Relaxed structures from a DFT study of these cases:
- P on Si's site with added H near the interface of HfO2/SiO2 on Si0.75Ge0.25(001) strained to Si
- P on Si's site near the interface of HfO2/SiO2 on Si0.75Ge0.25(001) strained to Si

They can include metastable forms and reference structures, such as a clean host or a free molecule. Learned potentials proposed many of the starting structures, and made any amorphous part.

A periodic cell (Ge22H5Hf33O130PSi99, charge +2), relaxed in r2SCAN:
290
Lattice="10.8885 0 0 0 10.8885 0 1.0626 -0.3853 38.1647" pbc="T T T"
O 2.85 2.767 0.116
Si 4.059 3.862 0.212
O 8.316 8.14 0.163
Si 9.486 9.27 0.19
Si 1.599 1.749 0.315
Si 2.006 7.052 0.275
Si 4.079 9.39 0.26
Si 7.212 6.977 0.389
Si 7.512 1.802 0.469
Si 9.153 3.571 0.469
Ge 2.835 0.055 1.524
Si 0.254 8.134 1.487
Si 8.526 0.054 1.623
Si 5.689 2.773 1.601
Si 3.082 5.507 1.628
Ge 5.593 8.178 1.614
Ge 8.311 5.384 1.72
Ge 0.07 2.75 1.754
Si 4.301 1.369 2.921
Si 9.816 6.785 2.943
Ge 7.024 9.615 2.946
Ge 1.562 4.21 2.974
Si 1.531 9.518 2.952
Si 6.929 4.09 3.124
Si 4.343 6.807 3.097
Si 9.773 1.292 3.165
Ge 2.932 2.731 4.333
Ge 8.405 8.156 4.32
Si 5.617 0.033 4.357
Si 8.356 2.711 4.416
Si 0.208 5.502 4.415
Si 2.92 8.199 4.354
Si 5.663 5.475 4.498
Si 0.269 10.839 4.451
Si 6.984 1.359 5.729
Si 1.575 6.846 5.731
Si 9.751 9.507 5.745
Si 1.594 1.363 5.788
Si 4.27 4.094 5.751
Si 9.747 4.093 5.765
Si 7.049 6.837 5.81
Si 4.292 9.541 5.759
Ge 8.359 -0.016 7.101
Ge 5.613 2.704 7.115
Ge 2.928 5.476 7.123
Si 8.421 5.475 7.147
Ge 11.078 8.14 7.143
Si 2.968 0.036 7.15
Si 0.214 2.726 7.151
Si 5.662 8.191 7.166
Si 9.732 1.342 8.497
Si 1.581 4.098 8.515
Ge 6.988 4.128 8.497
Si 4.309 6.806 8.535
Ge 1.567 9.559 8.522
Si 4.301 1.365 8.566
Si 9.726 6.803 8.573
Si 7.02 9.544 8.554
Si 5.679 0.026 9.932
Si 11.032 -0.011 9.895
Ge 8.303 2.667 9.899
Si 2.959 2.768 9.894
Si 5.631 5.445 9.936
Si 11.155 5.481 9.89
Ge 2.959 8.169 9.94
Si 8.38 8.195 9.928
Si 1.592 1.338 11.113
Si 9.921 3.894 11.056
Si 6.95 6.866 11.237
Si 1.579 6.801 11.333
Si 4.388 9.529 11.278
Si 6.993 1.332 11.416
Si 4.294 4.112 11.362
Si 9.686 9.556 11.35
H 9.172 4.676 12.201
Ge 2.985 0.07 12.492
Ge 11.122 2.573 12.559
Si 2.973 5.529 12.744
Si 11.093 8.189 12.671
Si 8.323 -0.035 12.837
P 5.637 2.728 12.762
Ge 5.675 8.188 12.774
Ge 8.094 5.702 12.924
Ge 1.511 4.093 13.896
Si 1.635 9.607 13.879
Si 9.76 1.313 14.082
Si 4.257 1.351 14.064
Si 6.876 4.067 14.227
Si 4.205 6.944 14.214
Si 9.745 6.934 14.154
Ge 7.003 9.526 14.386
Si 2.623 2.559 15.248
Si 0.546 0.179 15.316
Si 8.668 2.925 15.344
Si 10.859 5.216 15.254
Si 3.229 8.808 15.386
Si 5.043 10.46 15.425
Si 5.743 5.775 15.517
O 1.619 1.354 15.695
Si 8.208 7.848 15.698
O 9.716 4.124 15.75
O 7.062 6.688 15.829
H 0.764 5.792 16.355
O 3.048 3.332 16.591
O 8.137 2.158 16.667
O 11.177 10.257 16.708
H 5.296 0.041 16.815
O 2.447 8.665 16.834
O 5.053 5.466 16.937
O 8.825 8.067 17.181
Si 1.245 9.37 17.716
O 6.446 3.566 17.964
O 10.01 5.9 18.144
Si 7.817 2.716 18.178
Si 2.563 3.375 18.155
O 1.038 3.973 18.217
Si 5.292 4.649 18.324
Si 9.753 7.48 18.41
O 11.18 8.242 18.356
O 9.199 3.466 18.61
O 2.649 1.879 18.717
O 3.805 4.2 18.818
Si 10.474 4.484 18.83
O 1.933 10.266 18.854
O 7.379 1.524 19.139
O 5.96 5.551 19.47
Si 2.049 0.76 19.717
O 8.98 7.719 19.818
O 11.44 1.286 20.063
O 6.65 10.07 20.145
Si 7.505 0.548 20.428
O 10.703 4.73 20.385
O 9.111 0.286 20.556
O 2.931 0.574 21.039
Si 6.396 5.186 21.001
Si 10.364 1.039 21.227
O 7.837 4.514 21.229
Si 9.19 7.995 21.418
Hf 5.989 8.81 21.508
O 5.282 4.155 21.603
O 6.402 6.667 21.672
O 10.379 8.952 21.712
O 7.068 1.207 21.821
O 3.247 5.749 21.819
Hf 9.709 4.462 22.029
O 4.137 8.219 21.997
O 10.015 2.424 22.062
O 7.861 8.59 22.239
O 2.857 3.13 22.327
O 9.315 6.583 22.256
O 1.543 7.69 22.304
Si 3.884 4.362 22.362
O 10.998 0.272 22.502
Si 3.009 7.182 22.522
O 5.363 10.29 22.75
Hf 3.156 1.03 22.971
O 11.294 4.814 23.308
Hf 0.687 9.225 23.285
O 2.573 9.948 23.443
Hf 7.579 6.653 23.523
Hf 6.573 0.847 23.721
O 4.902 1.964 23.762
O 1.58 1.802 23.886
O 3.831 4.603 24.014
O 6.469 5.017 23.972
Hf 10.426 1.527 24.14
O 8.859 4.86 24.11
O 8.401 1.978 24.17
O 3.347 7.214 24.196
O 5.872 7.629 24.19
Hf 1.841 3.819 24.342
Hf 4.422 9.201 24.309
O 11.462 7.819 24.816
Hf 10.429 6.026 24.908
O 10.636 10.587 24.899
O 8.738 7.454 24.962
Hf 5.034 5.924 25.143
O 6.213 10.143 25.061
O 3.707 0.329 25.212
Hf 7.493 3.604 25.176
O 10.996 3.07 25.419
O 1.38 5.472 25.631
O 6.578 1.666 25.719
Hf 4.54 2.196 25.901
O 2.711 3 26.059
O 5.581 4.01 26.079
Hf 2.151 7.309 26.175
O 3.711 8.766 26.2
O 6.7 6.261 26.473
O 3.757 6.02 26.666
O 8.596 9.761 26.69
O 9.789 5.983 26.777
Hf 6.809 -0.262 26.933
O 1.448 0.767 27.01
Hf 8.294 7.58 26.958
O 1.272 9.107 27.031
Hf 10.513 10.409 26.956
O 7.991 3.747 27.065
Hf 3.008 10.465 27.074
O 9.917 1.445 27.185
Hf 0.931 2.705 27.323
O 4.686 0.869 27.514
O 6.496 8.791 27.72
Hf 6.504 4.905 28.049
O 1.936 6.889 28.232
O 9.966 7.932 28.19
O 7.263 1.117 28.357
O 10.383 3.9 28.366
Hf 8.87 2.482 28.537
O 2.239 3.774 28.48
O 4.902 3.641 28.592
Hf 3.37 5.458 28.649
O 8.015 6.161 28.708
Hf 9.947 5.84 28.917
O 5.218 6.366 29.006
O 2.76 9.707 29.027
O 10.613 10.322 29.036
Hf 0.827 8.499 29.139
Hf 5.594 1.867 29.362
O 0.918 1.853 29.508
O 7.292 3.457 29.561
Hf 5.765 8.305 29.552
O 5.404 10.456 29.811
O 3.728 1.489 30.06
O 11.063 6.923 30.281
O 9.269 1.867 30.435
Hf 2.353 2.95 30.359
O 2.905 5.095 30.539
O 7.381 8.183 30.532
Hf 10.893 0.476 30.745
Hf 3.605 10.342 30.676
O 9.529 4.652 30.899
O 4.397 8.447 31.049
O 0.913 9.348 31.048
O 5.849 2.486 31.397
Hf 7.922 3.226 31.549
O 1.943 0.843 31.762
O 1.05 3.675 31.809
Si 10.571 4.489 32.112
Si 7.704 8.392 32.1
O 3.496 3.364 32.232
O 7.069 4.912 32.232
Hf 11.155 7.851 32.292
O 9.876 0.078 32.438
O 2.385 7.197 32.421
O 9.164 7.833 32.38
O 7.45 9.94 32.468
Hf 2.507 5.169 32.608
Si 4.827 2.584 32.668
O 7.801 1.697 32.802
O 11.225 5.798 32.786
O 6.49 7.577 32.916
O 3.211 9.822 32.86
Si 8.4 0.231 33.074
Si 2.747 0.46 33.145
O 4.259 1.106 33.058
O 4.715 5.925 33.099
Hf 4.049 7.935 33.111
O 9.753 3.568 33.215
Si 6.365 5.923 33.239
O 5.437 3.307 34.004
O 11.206 8.699 34.094
O 1.923 0.765 34.468
O 2.424 5.165 34.579
O 8.258 0.042 34.703
O 7.178 5.823 34.659
Si 9.972 3.416 34.867
O 3.412 7.584 34.982
O 11.499 2.871 35.224
O 8.789 2.488 35.433
O 9.634 4.892 35.425
O 9.259 7.452 35.415
O 3.484 2.53 35.505
Si 5.11 2.781 35.52
Si 10.762 8.114 35.514
Si 1.95 1.952 35.575
Si 8.486 6.041 35.6
Si 2.434 6.421 35.587
Si 7.8 1.221 35.699
O 6.188 1.552 35.677
O 11.822 6.959 35.912
O 5.446 3.776 36.784
O 10.812 9.197 36.77
O 1.853 1.262 37.049
O 2.851 5.839 37.065
O 7.873 5.965 37.114
O 8.114 0.749 37.215
H 5.8 9.579 37.226
H 10.737 3.642 37.335
O 4.021 7.909 37.974

A periodic cell (Ge22H5Hf33O130PSi99, charge +1, net moment 1 μB), relaxed in r2SCAN:
290
Lattice="10.8885 0 0 0 10.8885 0 1.0626 -0.3853 38.1647" pbc="T T T"
O 2.849 2.777 0.106
Si 4.056 3.874 0.214
O 8.322 8.144 0.154
Si 9.485 9.282 0.19
Si 1.598 1.761 0.32
Si 2.009 7.066 0.278
Si 4.083 9.402 0.269
Si 7.215 6.987 0.393
Si 7.512 1.814 0.471
Si 9.155 3.584 0.472
Ge 2.837 0.066 1.544
Si 0.259 8.152 1.498
Si 8.523 0.067 1.633
Si 5.692 2.789 1.609
Si 3.079 5.52 1.64
Ge 5.598 8.192 1.633
Ge 8.316 5.394 1.737
Ge 0.069 2.767 1.77
Si 4.309 1.385 2.925
Si 9.821 6.799 2.947
Ge 1.565 4.223 2.984
Si 1.529 9.534 2.97
Ge 7.028 9.629 2.959
Si 6.924 4.107 3.139
Si 4.342 6.821 3.11
Si 9.771 1.304 3.176
Ge 8.413 8.172 4.345
Si 5.619 0.049 4.382
Ge 2.946 2.748 4.354
Si 8.35 2.723 4.434
Si 0.204 5.514 4.438
Si 2.921 8.215 4.38
Si 0.27 -0.031 4.475
Si 5.661 5.494 4.523
Si 1.612 1.378 5.799
Si 6.979 1.376 5.754
Si 4.267 4.117 5.778
Si 9.741 4.103 5.78
Si 1.573 6.86 5.75
Si 7.049 6.863 5.829
Si 9.749 9.527 5.767
Si 4.295 9.558 5.784
Ge 8.351 -0.004 7.139
Si 2.984 0.06 7.188
Si 0.231 2.74 7.154
Ge 5.602 2.719 7.153
Ge 2.914 5.489 7.167
Si 8.414 5.49 7.166
Si 5.676 8.224 7.205
Ge 11.075 8.156 7.176
Si 9.753 1.363 8.486
Ge 7 4.13 8.515
Ge 1.582 9.571 8.541
Si 4.323 1.366 8.624
Si 1.551 4.117 8.551
Si 4.324 6.82 8.554
Si 9.726 6.806 8.596
Si 6.997 9.596 8.618
Si 11.022 -0.01 9.909
Ge 8.394 2.72 9.886
Si 2.935 2.777 9.906
Si 8.352 8.182 9.938
Si 5.635 5.452 9.966
Si 11.108 5.463 9.955
Ge 2.989 8.197 9.972
Si 5.78 0.161 10.057
Si 1.526 1.391 11.128
Si 9.705 4.12 11.255
Si 1.582 6.815 11.324
Si 6.972 6.839 11.288
Si 4.412 9.603 11.269
Si 4.248 4.127 11.38
Si 9.7 9.505 11.35
Si 7.213 1.552 11.624
Ge 2.934 0.092 12.493
H 8.028 2.504 12.588
Ge 11.018 2.636 12.552
Si 2.942 5.542 12.75
Ge 8.302 5.452 12.677
Si 11.1 8.157 12.682
Si 8.373 -0.12 12.844
P 5.534 2.772 12.789
Ge 5.662 8.193 12.757
Ge 1.509 4.062 13.891
Si 1.633 9.589 13.884
Si 4.228 1.347 14.058
Si 9.765 1.27 14.085
Si 6.918 4.07 14.132
Si 9.71 6.835 14.064
Si 4.219 6.932 14.205
Ge 7.027 9.477 14.371
Si 10.846 5.184 15.233
Si 0.543 0.166 15.329
Si 2.608 2.523 15.253
Si 8.646 2.9 15.307
Si 3.251 8.798 15.369
Si 5.069 10.453 15.389
Si 5.79 5.728 15.462
Si 8.23 7.782 15.648
O 9.711 4.085 15.745
O 1.599 1.343 15.755
O 7.075 6.654 15.871
H 0.72 5.772 16.351
O 3.052 3.314 16.588
O 8.118 2.156 16.656
O 11.18 10.229 16.723
H 5.3 0.035 16.784
O 2.477 8.662 16.834
O 5.071 5.407 16.884
O 8.879 8.035 17.129
Si 1.264 9.346 17.704
O 6.451 3.548 18.023
Si 2.575 3.363 18.141
Si 7.826 2.698 18.161
O 1.046 3.949 18.229
O 10.012 5.877 18.162
Si 5.291 4.643 18.291
Si 9.774 7.465 18.375
O 11.211 8.211 18.366
O 9.208 3.436 18.625
O 2.668 1.874 18.731
O 3.807 4.2 18.811
Si 10.48 4.457 18.818
O 1.938 10.244 18.863
O 7.406 1.495 19.126
O 5.936 5.565 19.45
Si 2.053 0.745 19.7
O 8.994 7.721 19.794
O 11.443 1.275 20.057
O 6.651 10.059 20.14
Si 7.513 0.535 20.415
O 10.708 4.7 20.383
O 9.114 0.258 20.576
O 2.923 0.563 21.039
Si 6.378 5.18 20.968
Si 10.37 1.025 21.217
O 7.822 4.517 21.224
Si 9.187 7.981 21.391
Hf 5.986 8.793 21.482
O 5.274 4.147 21.593
O 6.379 6.653 21.666
O 10.363 8.942 21.731
O 7.067 1.197 21.809
O 3.242 5.745 21.82
Hf 9.699 4.45 22.002
O 4.135 8.218 22.032
O 10.01 2.406 22.062
O 9.311 6.569 22.24
O 7.851 8.566 22.217
O 2.845 3.128 22.325
O 1.537 7.682 22.308
Si 3.879 4.353 22.352
O 11.017 0.266 22.497
Si 3.002 7.173 22.527
O 5.374 10.272 22.739
Hf 3.142 1.022 22.956
O 11.281 4.803 23.303
Hf 0.681 9.221 23.282
O 2.57 9.943 23.447
Hf 7.571 6.632 23.498
Hf 6.568 0.839 23.701
O 4.895 1.951 23.747
O 1.576 1.8 23.888
O 3.829 4.59 24.008
O 6.459 5.001 23.975
Hf 10.421 1.525 24.121
O 8.848 4.853 24.107
O 8.395 1.972 24.167
O 3.336 7.198 24.202
O 5.868 7.61 24.193
Hf 1.834 3.815 24.33
Hf 4.423 9.184 24.288
O 11.451 7.815 24.817
Hf 10.42 6.02 24.893
O 8.722 7.443 24.947
O 10.625 10.587 24.893
Hf 5.028 5.914 25.14
O 6.207 10.136 25.052
O 3.703 0.326 25.212
Hf 7.49 3.596 25.171
O 10.988 3.063 25.415
O 1.37 5.468 25.624
O 6.57 1.66 25.709
Hf 4.531 2.19 25.882
O 2.704 2.998 26.055
O 5.576 4.002 26.086
Hf 2.144 7.305 26.166
O 3.704 8.761 26.188
O 6.69 6.26 26.477
O 3.749 6.013 26.665
O 8.591 9.757 26.681
O 9.779 5.981 26.767
Hf 6.807 -0.26 26.917
Hf 8.287 7.575 26.942
Hf 10.509 10.407 26.947
O 1.443 0.764 27.008
O 1.268 9.107 27.025
O 7.984 3.744 27.063
Hf 3.007 10.462 27.06
O 9.912 1.441 27.187
Hf 0.927 2.703 27.311
O 4.677 0.876 27.511
O 6.486 8.798 27.714
Hf 6.498 4.904 28.047
O 1.928 6.887 28.227
O 9.962 7.931 28.177
O 7.255 1.118 28.35
O 10.378 3.899 28.36
Hf 8.864 2.481 28.531
O 2.23 3.776 28.477
O 4.893 3.651 28.607
Hf 3.366 5.458 28.646
O 8.012 6.159 28.705
Hf 9.944 5.842 28.905
O 5.212 6.373 29.005
O 2.758 9.704 29.02
O 10.608 10.321 29.032
Hf 0.823 8.499 29.131
Hf 5.586 1.866 29.357
O 0.913 1.853 29.508
Hf 5.758 8.311 29.544
O 7.286 3.456 29.559
O 5.395 10.463 29.812
O 3.72 1.491 30.058
O 11.054 6.927 30.275
O 9.263 1.866 30.431
Hf 2.347 2.954 30.355
O 2.894 5.1 30.537
O 7.374 8.191 30.525
Hf 10.888 0.477 30.739
Hf 3.593 10.344 30.671
O 9.525 4.651 30.895
O 4.392 8.452 31.046
O 0.915 9.349 31.042
O 5.843 2.487 31.395
Hf 7.917 3.228 31.544
O 1.938 0.844 31.762
O 1.046 3.676 31.809
Si 10.566 4.491 32.109
Si 7.7 8.395 32.093
O 3.493 3.368 32.228
O 7.066 4.915 32.23
Hf 11.152 7.854 32.286
O 9.872 0.08 32.435
O 2.381 7.2 32.418
O 9.16 7.836 32.37
O 7.448 9.943 32.467
Hf 2.501 5.172 32.606
Si 4.823 2.588 32.666
O 7.798 1.699 32.796
O 11.222 5.8 32.779
O 6.489 7.58 32.911
O 3.207 9.826 32.859
Si 8.398 0.235 33.073
Si 2.742 0.463 33.145
O 4.253 1.111 33.057
O 4.714 5.93 33.097
Hf 4.045 7.939 33.106
O 9.749 3.573 33.214
Si 6.363 5.927 33.238
O 5.433 3.312 34
O 11.199 8.705 34.087
O 1.92 0.77 34.468
O 2.423 5.174 34.577
O 8.254 0.049 34.702
O 7.175 5.829 34.657
Si 9.969 3.424 34.867
O 3.409 7.593 34.976
O 11.496 2.877 35.219
O 8.784 2.496 35.426
O 9.63 4.901 35.421
O 9.255 7.46 35.407
O 3.48 2.538 35.497
Si 5.107 2.79 35.52
Si 10.757 8.124 35.511
Si 1.947 1.958 35.577
Si 8.482 6.049 35.602
Si 2.431 6.43 35.587
Si 7.797 1.228 35.701
O 6.184 1.559 35.672
O 11.817 6.965 35.9
O 5.442 3.786 36.78
O 10.81 9.205 36.765
O 1.852 1.273 37.05
O 2.849 5.856 37.064
O 7.872 5.977 37.114
O 8.114 0.761 37.213
H 5.798 9.593 37.232
H 10.735 3.656 37.335
O 4.033 7.915 37.973

A periodic cell (Ge22H5Hf33O130PSi99), relaxed in r2SCAN:
290
Lattice="10.8885 0 0 0 10.8885 0 1.0626 -0.3853 38.1647" pbc="T T T"
O 2.847 2.78 0.075
O 8.313 8.149 0.122
Si 4.053 3.878 0.218
Si 9.48 9.284 0.197
Si 1.598 1.764 0.324
Si 2.001 7.072 0.291
Si 4.071 9.404 0.276
Si 7.207 6.994 0.397
Si 7.506 1.816 0.485
Si 9.146 3.586 0.482
Ge 2.83 0.072 1.539
Si 0.247 8.154 1.498
Si 8.52 0.066 1.633
Si 5.682 2.792 1.607
Si 3.073 5.521 1.634
Ge 5.591 8.195 1.625
Ge 8.306 5.404 1.729
Ge 0.071 2.77 1.761
Si 4.295 1.396 2.933
Ge 1.56 4.227 2.993
Si 9.809 6.806 2.957
Si 1.523 9.538 2.97
Ge 7.022 9.629 2.963
Si 6.924 4.106 3.136
Si 4.337 6.822 3.106
Si 9.772 1.309 3.174
Ge 8.402 8.175 4.343
Si 5.618 0.064 4.363
Si 8.358 2.731 4.433
Ge 2.93 2.75 4.357
Si 0.203 5.525 4.428
Si 2.917 8.218 4.369
Si 0.264 -0.027 4.471
Si 5.65 5.486 4.509
Si 6.979 1.385 5.75
Si 1.567 6.868 5.749
Si 1.587 1.386 5.815
Si 4.26 4.117 5.782
Si 9.753 4.113 5.788
Si 7.039 6.846 5.819
Si 9.742 9.534 5.769
Si 4.288 9.582 5.76
Ge 8.361 0.022 7.132
Ge 5.606 2.721 7.144
Si 2.976 0.07 7.175
Si 0.228 2.759 7.191
Ge 2.897 5.486 7.152
Si 8.409 5.486 7.163
Si 5.658 8.228 7.15
Ge 11.071 8.163 7.163
Si 9.729 1.387 8.536
Ge 6.989 4.134 8.528
Si 4.303 6.85 8.503
Ge 1.566 9.589 8.534
Si 4.283 1.406 8.615
Si 1.599 4.102 8.594
Si 9.723 6.811 8.585
Si 7.019 9.552 8.558
Si 5.672 0.023 9.927
Si 11.055 0.036 9.913
Si 11.087 5.446 9.924
Si 5.645 5.538 9.885
Ge 2.943 8.176 9.938
Si 8.379 8.209 9.938
Ge 8.329 2.71 9.963
Si 3.065 2.878 10.009
Si 1.594 1.435 11.107
Si 9.711 4.107 11.274
Si 1.507 6.829 11.301
Si 6.998 6.851 11.26
Si 4.365 9.544 11.277
Si 9.704 9.575 11.343
Si 7.011 1.285 11.416
Si 4.501 4.345 11.564
Ge 2.951 0.094 12.484
Ge 11.062 2.646 12.53
H 5.461 5.074 12.589
Ge 8.32 5.453 12.658
Si 2.883 5.597 12.714
Ge 5.664 8.169 12.739
Si 11.073 8.193 12.669
Si 8.347 -0.051 12.829
P 5.696 2.598 12.787
Ge 1.537 4.07 13.885
Si 1.651 9.582 13.873
Si 4.309 1.281 14.063
Si 9.788 1.31 14.066
Si 6.954 4.049 14.106
Si 9.732 6.825 14.054
Si 4.197 6.915 14.188
Ge 7.021 9.48 14.352
Si 2.671 2.52 15.203
Si 10.882 5.188 15.232
Si 0.571 0.172 15.287
Si 8.682 2.93 15.307
Si 5.788 5.708 15.413
Si 3.255 8.768 15.371
Si 5.066 10.396 15.424
Si 8.231 7.771 15.606
O 1.642 1.344 15.693
O 9.75 4.102 15.786
O 7.067 6.646 15.82
H 0.75 5.802 16.342
O 3.08 3.293 16.569
O 8.156 2.162 16.653
O 11.194 10.269 16.707
H 5.306 -0.021 16.819
O 2.459 8.646 16.835
O 5.1 5.381 16.857
O 8.854 8.014 17.113
Si 1.255 9.36 17.682
O 6.475 3.538 18.038
Si 2.595 3.357 18.112
Si 7.854 2.695 18.152
O 1.068 3.949 18.218
O 10.029 5.883 18.17
Si 5.31 4.634 18.267
Si 9.763 7.471 18.353
O 11.182 8.245 18.354
O 9.229 3.436 18.64
O 2.678 1.873 18.724
O 3.825 4.193 18.792
Si 10.503 4.459 18.804
O 1.935 10.243 18.857
O 7.438 1.486 19.116
O 5.941 5.565 19.436
Si 2.057 0.745 19.684
O 8.988 7.723 19.785
O 0.561 1.281 20.051
O 6.661 10.059 20.137
Si 7.526 0.535 20.407
O 10.732 4.697 20.376
O 9.123 0.249 20.587
O 2.924 0.564 21.03
Si 6.384 5.179 20.95
Si 10.382 1.025 21.211
O 7.829 4.52 21.219
Si 9.191 7.979 21.378
Hf 5.994 8.789 21.468
O 5.281 4.148 21.584
O 6.382 6.651 21.656
O 10.364 8.94 21.731
O 7.072 1.2 21.799
O 3.248 5.746 21.813
Hf 9.711 4.451 21.982
O 4.142 8.219 22.03
O 10.019 2.405 22.06
O 9.318 6.568 22.23
O 7.854 8.561 22.21
O 2.85 3.13 22.317
Si 3.886 4.354 22.342
O 1.544 7.683 22.302
O 11.033 0.267 22.49
Si 3.008 7.173 22.52
O 5.385 10.268 22.729
Hf 3.144 1.023 22.941
O 11.287 4.803 23.296
Hf 0.686 9.221 23.275
O 2.578 9.943 23.44
Hf 7.577 6.626 23.484
Hf 6.573 0.838 23.688
O 4.899 1.948 23.735
O 1.584 1.802 23.882
O 3.836 4.59 23.999
O 6.465 4.998 23.968
Hf 10.429 1.527 24.114
O 8.854 4.852 24.101
O 8.402 1.969 24.16
O 3.342 7.197 24.196
O 5.874 7.606 24.187
Hf 1.841 3.817 24.323
Hf 4.431 9.183 24.278
O 11.456 7.816 24.81
Hf 10.424 6.02 24.885
O 8.725 7.441 24.938
O 10.63 10.588 24.887
O 6.214 10.136 25.044
Hf 5.034 5.912 25.134
O 3.71 0.326 25.206
Hf 7.496 3.595 25.163
O 10.995 3.062 25.409
O 1.375 5.469 25.617
O 6.574 1.66 25.698
Hf 4.536 2.187 25.873
O 2.711 2.999 26.048
O 5.582 4.001 26.079
Hf 2.15 7.305 26.161
O 3.71 8.761 26.18
O 6.695 6.261 26.471
O 3.754 6.012 26.658
O 8.596 9.759 26.673
O 9.785 5.984 26.759
Hf 6.811 -0.257 26.91
Hf 8.293 7.575 26.934
Hf 10.515 10.408 26.942
O 1.45 0.764 26.999
O 1.275 9.108 27.019
O 7.991 3.746 27.055
Hf 3.014 10.462 27.055
O 9.918 1.441 27.182
Hf 0.934 2.704 27.308
O 4.685 0.876 27.502
O 6.489 8.803 27.708
Hf 6.505 4.905 28.041
O 1.938 6.891 28.221
O 9.968 7.935 28.169
O 7.261 1.122 28.341
O 10.385 3.903 28.351
Hf 8.871 2.484 28.527
O 2.237 3.778 28.469
O 4.901 3.656 28.601
Hf 3.373 5.46 28.643
O 8.018 6.162 28.697
Hf 9.95 5.844 28.901
O 5.219 6.376 28.997
O 2.765 9.71 29.016
O 10.614 10.323 29.025
Hf 0.828 8.501 29.128
Hf 5.593 1.87 29.355
O 0.919 1.856 29.497
Hf 5.761 8.316 29.54
O 7.294 3.459 29.552
O 5.404 10.472 29.808
O 3.724 1.496 30.045
O 11.062 6.927 30.264
O 9.272 1.87 30.422
Hf 2.351 2.958 30.351
O 2.899 5.101 30.53
O 7.377 8.196 30.518
Hf 10.894 0.479 30.736
Hf 3.601 10.351 30.669
O 9.532 4.657 30.884
O 4.396 8.458 31.037
O 0.914 9.351 31.037
O 5.845 2.496 31.386
Hf 7.923 3.234 31.544
O 1.942 0.848 31.75
O 1.048 3.678 31.802
Si 10.569 4.494 32.103
Si 7.705 8.396 32.087
O 3.496 3.37 32.22
O 7.067 4.92 32.218
Hf 11.158 7.859 32.293
O 9.875 0.085 32.427
O 2.386 7.202 32.409
O 9.165 7.833 32.353
O 7.456 9.943 32.461
Hf 2.507 5.174 32.609
Si 4.827 2.592 32.663
O 7.799 1.697 32.777
O 11.227 5.804 32.771
O 3.206 9.828 32.848
O 6.492 7.582 32.901
O 4.257 1.107 33.032
Si 8.402 0.237 33.072
Si 2.743 0.467 33.139
O 4.716 5.933 33.087
Hf 4.047 7.941 33.109
O 9.746 3.578 33.202
Si 6.367 5.928 33.234
O 5.436 3.313 33.994
O 11.191 8.716 34.081
O 1.92 0.775 34.457
O 2.431 5.183 34.572
O 7.178 5.831 34.648
O 8.255 0.056 34.696
Si 9.97 3.428 34.865
O 3.408 7.596 34.965
O 11.498 2.879 35.199
O 8.778 2.5 35.404
O 9.63 4.908 35.404
O 9.251 7.464 35.386
O 3.48 2.54 35.471
Si 5.107 2.793 35.523
Si 10.751 8.132 35.513
Si 1.948 1.959 35.576
Si 8.482 6.054 35.605
Si 2.431 6.435 35.593
Si 7.797 1.232 35.706
O 6.184 1.559 35.657
O 11.812 6.966 35.872
O 5.443 3.79 36.772
O 10.813 9.207 36.761
O 1.854 1.273 37.041
O 2.84 5.865 37.063
O 7.87 5.981 37.107
O 8.12 0.771 37.211
H 5.786 9.593 37.235
H 10.707 3.636 37.328
O 4.019 7.921 37.964
